Relaxed point defects in Li4NiFe3P4O16 (Pm)

Each is one defect in a periodic cell, named by the atoms that it adds and removes. Nearby atoms may have rearranged, and its site needn't be the most stable one. Unless it was free, the lattice is the bulk crystal's, which may come from another functional.

One O vacancy (Fe12Li16Ni4O63P16, net moment 8 μB), relaxed in r2SCAN+U:
111
Lattice="9.3699 -5.9743 0.0149 -18.7398 0 -0.0298 -9.3289 11.9487 -10.258" pbc="T T T"
Li -23.394 10.464 -10.272
Li -14.12 7.497 -10.211
Li -4.654 7.459 -10.242
Li -14.12 10.426 -10.211
O -7.982 5.943 -9.772
O -17.351 6.006 -9.786
O -12.656 5.982 -9.779
O -3.287 5.967 -9.764
O -22.122 8.962 -9.334
P -20.601 8.962 -9.343
O -12.815 8.962 -9.347
P -11.294 8.962 -9.338
O -8.112 8.962 -9.325
P -6.588 8.962 -9.319
P -16.157 8.962 -9.192
O -15.339 4.223 -8.609
O -10.599 4.228 -8.621
O -1.298 4.22 -8.596
O -19.969 7.721 -8.636
O -15.343 7.723 -8.554
O -10.668 7.728 -8.611
O -5.969 7.725 -8.595
O -5.973 4.226 -8.539
Ni -16.278 5.988 -8.024
Ni -11.609 5.982 -8.02
Ni -6.909 5.961 -8.009
Ni -2.239 5.967 -8.005
Fe -9.088 2.987 -7.5
Fe -13.891 2.987 -7.438
Fe -4.554 2.987 -7.442
Fe 0.147 2.987 -7.423
O -17.69 4.755 -6.918
O -12.993 4.759 -6.908
O -8.308 4.764 -6.904
O -3.627 4.758 -6.883
O -22.363 7.189 -6.923
O -17.678 7.185 -6.918
O -12.997 7.19 -6.898
O -8.32 7.194 -6.903
O -19.862 5.975 -6.242
P -18.339 5.97 -6.19
O -15.171 5.964 -6.213
P -13.648 5.973 -6.171
O -10.492 5.973 -6.228
P -8.969 5.978 -6.175
O -5.801 5.985 -6.198
P -4.278 5.975 -6.156
O -10.309 2.987 -5.678
O -15.032 2.987 -5.643
O -5.66 2.987 -5.616
O -0.975 2.987 -5.618
Li -11.699 1.504 -5.207
Li -7.014 1.498 -5.18
Li -2.347 1.51 -5.175
Li 2.343 1.507 -5.165
Li -16.396 4.468 -5.195
Li -11.699 4.471 -5.207
Li -7.014 4.476 -5.18
Li -2.347 4.465 -5.175
O -13.082 0.005 -4.741
O -8.405 0.001 -4.745
O -3.712 -0.005 -4.726
O 0.965 -0.001 -4.73
P -19.128 2.987 -4.222
O -17.605 2.987 -4.205
P -14.451 2.987 -4.216
O -12.927 2.987 -4.204
P -9.751 2.987 -4.244
O -8.228 2.987 -4.196
P -5.075 2.987 -4.194
O -3.551 2.987 -4.175
O -10.388 -1.762 -3.477
O -5.711 -1.764 -3.469
O -1.019 -1.764 -3.499
O -15.081 1.764 -3.484
O -10.389 1.764 -3.514
O -5.7 1.761 -3.462
O -1.018 1.762 -3.462
O 3.669 -1.761 -3.447
Fe -14.191 0.006 -2.917
Fe -9.503 0.012 -2.925
Fe -4.821 -0.006 -2.902
Fe -0.133 -0.012 -2.91
Fe -11.849 -2.987 -2.273
Fe -2.479 -2.987 -2.274
Fe -7.177 -2.987 -2.232
Fe 2.209 -2.987 -2.246
O -12.739 -1.217 -1.698
O -8.086 -1.207 -1.711
O -3.385 -1.229 -1.698
O 1.316 -1.227 -1.664
O -17.456 1.207 -1.726
O -12.755 1.229 -1.713
O -8.054 1.227 -1.679
O -3.369 1.217 -1.683
P -16.802 0.008 -0.971
O -15.282 0.016 -1.001
P -12.127 0.017 -0.968
O -10.603 0.028 -1.007
P -7.432 -0.008 -0.957
O -5.912 -0.016 -0.986
P -2.757 -0.017 -0.953
O -1.233 -0.028 -0.992
O -10.671 -2.987 -0.513
O -1.354 -2.987 -0.499
O 3.348 -2.987 -0.48
O -6.223 -2.987 -0.404
Li -9.525 -4.627 -0.108
Li -9.525 -1.347 -0.108
Li -0.002 -4.455 -0.001
Li -0.002 -1.52 -0.001
